Relaxed structures: Cmcm ZrSi(001) on P-62m TaN(10-10)

3 cells of ZrSi(001) on 4 of TaN(10-10), with [3-10] along [1-216]; the film is strained by +4.6% and +2.9% in the plane and −2.1% along its normal. The learned potential PET-MAD placed the film on the substrate, for up to three pairs of terminations. DFT then relaxed up to 6 Å on each side of the interface, with the rest of the substrate held and the rest of the film rigid, and the same atoms of each slab alone.

The interface (36 N, 21 Si, 36 Ta and 21 Zr atoms), relaxed in r2SCAN+rVV10:
114
Lattice="5.81 5.1927 0 -5.81 5.1927 0 0 0 38.4" pbc="T T F"
N 0.005 1.691 6.809
Ta -4.357 5.429 6.834
Ta -1.452 5.429 6.834
Ta 1.453 5.429 6.834
Ta 4.358 5.429 6.834
N -2.9 6.883 6.809
N 0.005 6.883 6.809
N 2.91 6.883 6.809
N -2.903 4.234 7.76
N 0.002 4.234 7.76
N 2.907 4.234 7.76
N 0.002 9.427 7.76
Ta -1.45 2.652 8.098
Ta 1.455 2.652 8.098
Ta -1.45 7.845 8.098
Ta 1.455 7.845 8.098
N 0.002 2.042 9.593
Ta -5.809 5.192 9.627
Ta -2.904 5.192 9.627
Ta 0.001 5.192 9.627
Ta 2.906 5.192 9.627
N -2.903 7.235 9.593
N 0.002 7.235 9.593
N 2.907 7.235 9.593
Ta -1.452 2.595 11.105
Ta 1.453 2.595 11.105
Ta -1.452 7.788 11.105
Ta 1.453 7.788 11.105
N -2.905 4.173 11.383
N 0 4.173 11.383
N 2.905 4.173 11.383
N 0 9.366 11.383
N 0 1.577 12.348
N -2.905 6.769 12.348
N 0 6.769 12.348
N 2.905 6.769 12.348
Ta -4.358 5.193 12.615
Ta -1.453 5.193 12.615
Ta 1.452 5.193 12.615
Ta 4.357 5.193 12.615
Ta -2.907 2.604 14.107
Ta 0.003 2.604 14.107
Ta 2.904 2.599 14.116
N -2.898 4.64 14.119
N -0.006 4.64 14.119
N 2.898 4.634 14.099
Ta 0.002 7.791 14.116
N 0.007 9.827 14.098
Ta -4.351 5.196 15.612
Ta -1.452 5.201 15.64
Ta 1.447 5.196 15.613
Ta 4.358 5.191 15.582
N 0.001 1.579 15.855
N -2.904 6.768 15.88
N -0.001 6.768 15.88
N 2.905 6.771 15.855
N 2.905 4.141 16.779
N 0.001 9.333 16.778
N -2.901 4.201 16.903
N -0.003 4.201 16.905
Ta -1.452 2.594 17.112
Ta 1.451 2.596 17.143
Ta -1.452 7.772 17.144
Ta 1.455 7.788 17.142
Ta -0.05 0.055 18.461
N -0.038 2.042 18.508
Ta 2.957 5.248 18.462
N 2.944 7.235 18.508
N -2.938 7.278 18.64
N 0.038 7.279 18.645
Ta -3.002 5.284 18.669
Ta 0.096 5.284 18.673
Zr -1.458 7.815 20.293
Zr 0.733 2.51 20.433
Zr 2.139 7.703 20.42
Si -1.459 4.706 20.605
Si -5.168 4.821 20.747
Si 2.24 4.819 20.742
Si -1.464 3.075 22.324
Si 2.486 3.135 22.422
Zr 4.346 5.491 22.41
Si 0.401 8.328 22.424
Zr -3.314 5.503 22.486
Zr 0.392 5.504 22.486
Zr 0.477 2.479 24.237
Zr 2.408 7.672 24.237
Si -5.338 4.801 24.26
Si -1.462 4.76 24.295
Si 2.414 4.801 24.26
Zr -1.462 7.672 24.285
Si -1.462 3.173 26.101
Si 2.412 3.173 26.101
Zr -3.398 5.507 26.101
Zr 0.475 5.507 26.101
Zr 4.348 5.507 26.101
Si 0.475 8.365 26.101
Zr 0.475 2.455 27.918
Si -5.337 4.8 27.93
Si -1.464 4.8 27.93
Si 2.409 4.8 27.93
Zr -1.462 7.648 27.918
Zr 2.412 7.648 27.918
Si -1.462 3.163 29.732
Si 2.411 3.163 29.732
Si 0.474 8.356 29.732
Zr -3.399 5.485 29.811
Zr 0.474 5.485 29.811
Zr 4.347 5.485 29.811
Zr 0.473 2.496 31.443
Zr -1.464 7.689 31.443
Zr 2.41 7.689 31.443
Si -1.465 4.557 31.67
Si 2.409 4.557 31.67
Si 0.472 9.75 31.67

The strained slab of Cmcm ZrSi(001) alone (21 Si and 21 Zr atoms), relaxed in r2SCAN+rVV10:
42
Lattice="5.81 5.1927 0 -5.81 5.1927 0 0 0 25.6" pbc="T T F"
Si -1.456 4.567 7.223
Si 2.417 4.567 7.223
Si 0.481 9.761 7.223
Zr 0.481 2.489 7.463
Zr -1.455 7.683 7.463
Zr 2.418 7.683 7.463
Zr -3.392 5.447 9.091
Zr 0.481 5.447 9.091
Zr 4.354 5.447 9.091
Si -1.455 3.136 9.157
Si 2.418 3.136 9.157
Si 0.481 8.329 9.157
Zr 0.481 2.45 10.975
Si -5.329 4.779 10.972
Si -1.455 4.779 10.972
Si 2.418 4.779 10.972
Zr -1.455 7.643 10.975
Zr 2.418 7.643 10.975
Si -1.455 3.146 12.8
Si 2.418 3.146 12.8
Zr -3.392 5.48 12.8
Zr 0.482 5.48 12.8
Zr 4.355 5.48 12.8
Si 0.481 8.339 12.8
Zr 0.482 2.429 14.616
Si -5.331 4.774 14.628
Si -1.457 4.774 14.628
Si 2.416 4.774 14.628
Zr -1.455 7.621 14.616
Zr 2.418 7.621 14.616
Si -1.456 3.136 16.431
Si 2.418 3.136 16.431
Si 0.481 8.329 16.431
Zr -3.393 5.459 16.51
Zr 0.481 5.459 16.51
Zr 4.354 5.459 16.51
Zr 0.48 2.47 18.142
Zr -1.457 7.662 18.142
Zr 2.416 7.662 18.142
Si -1.458 4.531 18.369
Si 2.415 4.53 18.369
Si 0.479 9.723 18.369

The interface (36 N, 21 Si, 36 Ta and 21 Zr atoms), relaxed in r2SCAN+rVV10:
114
Lattice="5.81 5.1927 0 -5.81 5.1927 0 0 0 38.4" pbc="T T F"
Ta -2.898 2.646 6.73
Ta 0.007 2.646 6.73
Ta 2.912 2.646 6.73
Ta 0.007 7.839 6.73
N -2.902 4.528 6.868
N 0.003 4.528 6.868
N 2.908 4.528 6.868
N 0.003 9.721 6.868
Ta -4.354 5.159 8.224
Ta -1.449 5.159 8.224
Ta 1.456 5.159 8.224
Ta 4.361 5.159 8.224
N 0.003 1.628 8.45
N -2.902 6.821 8.45
N 0.003 6.821 8.45
N 2.908 6.821 8.45
N -2.902 4.198 9.536
N 0.003 4.198 9.536
N 2.908 4.198 9.536
N 0.003 9.39 9.536
Ta -1.45 2.612 9.759
Ta 1.455 2.612 9.759
Ta -1.45 7.804 9.759
Ta 1.455 7.804 9.759
Ta 0.002 0.012 11.275
N 0.002 2.032 11.254
Ta -2.903 5.205 11.275
Ta 0.002 5.205 11.275
Ta 2.907 5.205 11.275
N -2.903 7.225 11.254
N 0.002 7.225 11.254
N 2.907 7.225 11.254
Ta -1.453 2.596 12.766
Ta 1.452 2.596 12.766
Ta -1.453 7.789 12.766
Ta 1.452 7.789 12.766
N -2.905 4.173 13.033
N 0 4.173 13.033
N 2.905 4.173 13.033
N 0 9.366 13.033
N 0.001 1.566 13.978
N -2.903 6.767 13.99
N 0 6.775 14.003
N 2.904 6.768 13.992
Ta -4.356 5.186 14.271
Ta -1.451 5.195 14.27
Ta 1.452 5.197 14.27
Ta 4.357 5.186 14.271
Ta 0.001 2.605 15.72
Ta -2.902 2.598 15.757
Ta 2.906 2.599 15.752
N -2.899 4.636 15.767
N 2.903 4.64 15.766
N 0.001 4.66 15.77
Ta 0.001 7.779 15.79
N 0.001 9.803 15.767
Ta -4.35 5.179 17.264
Ta -1.441 5.242 17.282
Ta 1.449 5.248 17.282
Ta 4.353 5.185 17.265
N -0.001 1.53 17.426
N -2.897 6.774 17.508
N 2.908 6.786 17.522
N -0.002 6.824 17.591
Ta 1.406 2.617 18.542
N -2.84 4.247 18.54
N 0.026 4.226 18.545
N 2.836 4.245 18.534
Ta -1.394 2.628 18.566
N -0.002 9.438 18.573
Ta -1.507 7.848 18.777
Ta 1.499 7.846 18.795
Zr 1.963 4.933 20.477
Zr -2.114 4.961 20.501
Zr 5.765 5.208 20.523
Si -0.043 7.108 20.729
Si -2.2 2.06 20.774
Si 2.085 2.073 20.793
Si -0.059 5.528 22.434
Zr -0.062 2.746 22.477
Si -3.942 5.631 22.488
Si 3.82 5.623 22.473
Zr -1.902 8.026 22.526
Zr 1.799 8.027 22.522
Si -2.009 2.098 24.315
Si 1.895 2.104 24.317
Zr -1.997 4.952 24.312
Zr 1.882 4.954 24.311
Si -0.054 7.244 24.338
Zr -0.059 10.167 24.322
Zr -0.057 2.8 26.153
Si -3.93 5.659 26.154
Si -0.057 5.659 26.154
Si 3.816 5.659 26.154
Zr -1.994 7.993 26.153
Zr 1.88 7.993 26.153
Si -1.996 2.094 27.982
Si 1.877 2.094 27.982
Zr -1.994 4.941 27.97
Zr 1.88 4.941 27.97
Si -0.059 7.286 27.982
Zr -0.057 10.134 27.97
Si -3.931 5.649 29.784
Si -0.057 5.649 29.784
Si 3.816 5.649 29.784
Zr -0.058 2.779 29.864
Zr -1.995 7.972 29.864
Zr 1.879 7.972 29.864
Zr -1.996 4.982 31.495
Zr 1.878 4.982 31.495
Zr -0.059 10.175 31.495
Si -1.997 1.851 31.722
Si 1.877 1.851 31.722
Si -0.06 7.043 31.722

The interface (36 N, 21 Si, 36 Ta and 21 Zr atoms), relaxed in r2SCAN+rVV10:
114
Lattice="5.81 5.1927 0 -5.81 5.1927 0 0 0 38.4" pbc="T T F"
N -2.9 4.114 6.57
N 0.005 4.114 6.57
N 2.91 4.114 6.57
N 0.005 9.307 6.57
Ta -1.448 2.806 6.951
Ta 1.457 2.806 6.951
Ta -1.448 7.999 6.951
Ta 1.457 7.999 6.951
Ta 0.001 0.018 8.226
Ta -2.904 5.21 8.226
Ta 0.001 5.21 8.226
Ta 2.906 5.21 8.226
N 0.004 2.041 8.315
N -2.901 7.234 8.315
N 0.004 7.234 8.315
N 2.909 7.234 8.315
Ta -1.451 2.601 9.818
Ta 1.454 2.6 9.818
Ta -1.451 7.793 9.818
Ta 1.454 7.793 9.818
N -2.904 4.197 10.021
N 0.001 4.197 10.021
N 2.906 4.197 10.021
N 0.001 9.389 10.021
N 0.001 1.585 11.047
N -2.904 6.778 11.047
N 0.001 6.778 11.047
N 2.906 6.778 11.047
Ta -4.357 5.196 11.288
Ta -1.452 5.196 11.288
Ta 1.453 5.196 11.288
Ta 4.358 5.196 11.288
Ta -2.905 2.596 12.801
Ta 0 2.596 12.801
Ta 2.905 2.596 12.801
N -2.905 4.636 12.801
N 0 4.636 12.801
N 2.905 4.636 12.801
Ta 0 7.789 12.801
N 0 9.829 12.801
Ta -4.356 5.186 14.307
Ta -1.454 5.186 14.307
Ta 1.452 5.178 14.304
Ta 4.357 5.178 14.304
N 2.904 6.759 14.54
N 0.006 1.566 14.552
N -2.905 6.759 14.563
N -0.007 6.758 14.552
N 0.001 4.17 15.537
N 2.904 4.161 15.529
N -0.002 9.363 15.537
N -2.906 4.192 15.564
Ta -1.45 2.589 15.756
Ta 1.457 2.577 15.805
Ta -1.459 7.77 15.805
Ta 1.448 7.782 15.756
N 2.903 7.223 17.198
N 0.005 2.03 17.274
Ta -0.007 5.187 17.322
Ta 2.904 5.197 17.301
N -2.906 7.231 17.339
N -0.007 7.223 17.275
Ta 0.005 10.38 17.321
Ta -2.906 5.19 17.394
Ta -1.504 2.622 18.659
Ta 1.502 7.816 18.66
Ta 1.419 2.665 18.806
Ta -1.422 7.858 18.808
N -0.015 4.109 18.981
N 2.904 4.121 18.966
N 0.011 9.302 18.98
N -2.906 4.145 19.167
Zr -4.671 4.948 20.542
Zr -1.149 4.945 20.541
Zr 2.898 5.237 20.68
Si -2.91 7.161 20.848
Si -0.775 1.99 20.914
Si 0.761 7.183 20.912
Si -2.911 5.592 22.645
Si 0.904 5.574 22.598
Si 4.892 5.574 22.599
Zr -2.913 2.729 22.656
Zr 1.04 2.795 22.693
Zr -1.052 7.988 22.694
Si -0.962 2.071 24.465
Zr -4.833 4.939 24.472
Zr -0.99 4.939 24.472
Zr 2.898 4.967 24.453
Si -2.911 7.242 24.501
Si 0.949 7.263 24.466
Zr -2.912 2.777 26.309
Zr 0.962 2.777 26.309
Si -2.912 5.635 26.309
Si 0.962 5.635 26.309
Si 4.835 5.635 26.309
Zr -0.975 7.969 26.309
Si -0.977 2.07 28.138
Zr -4.848 4.918 28.126
Zr -0.975 4.918 28.126
Zr 2.898 4.918 28.126
Si -2.914 7.262 28.138
Si 0.959 7.262 28.138
Si -2.912 5.625 29.94
Si 0.961 5.625 29.94
Si 4.835 5.625 29.94
Zr -2.913 2.755 30.02
Zr 0.961 2.755 30.02
Zr -0.976 7.948 30.02
Zr -4.85 4.958 31.651
Zr -0.977 4.958 31.651
Zr 2.897 4.958 31.651
Si -0.978 1.827 31.878
Si -2.914 7.019 31.878
Si 0.959 7.019 31.878
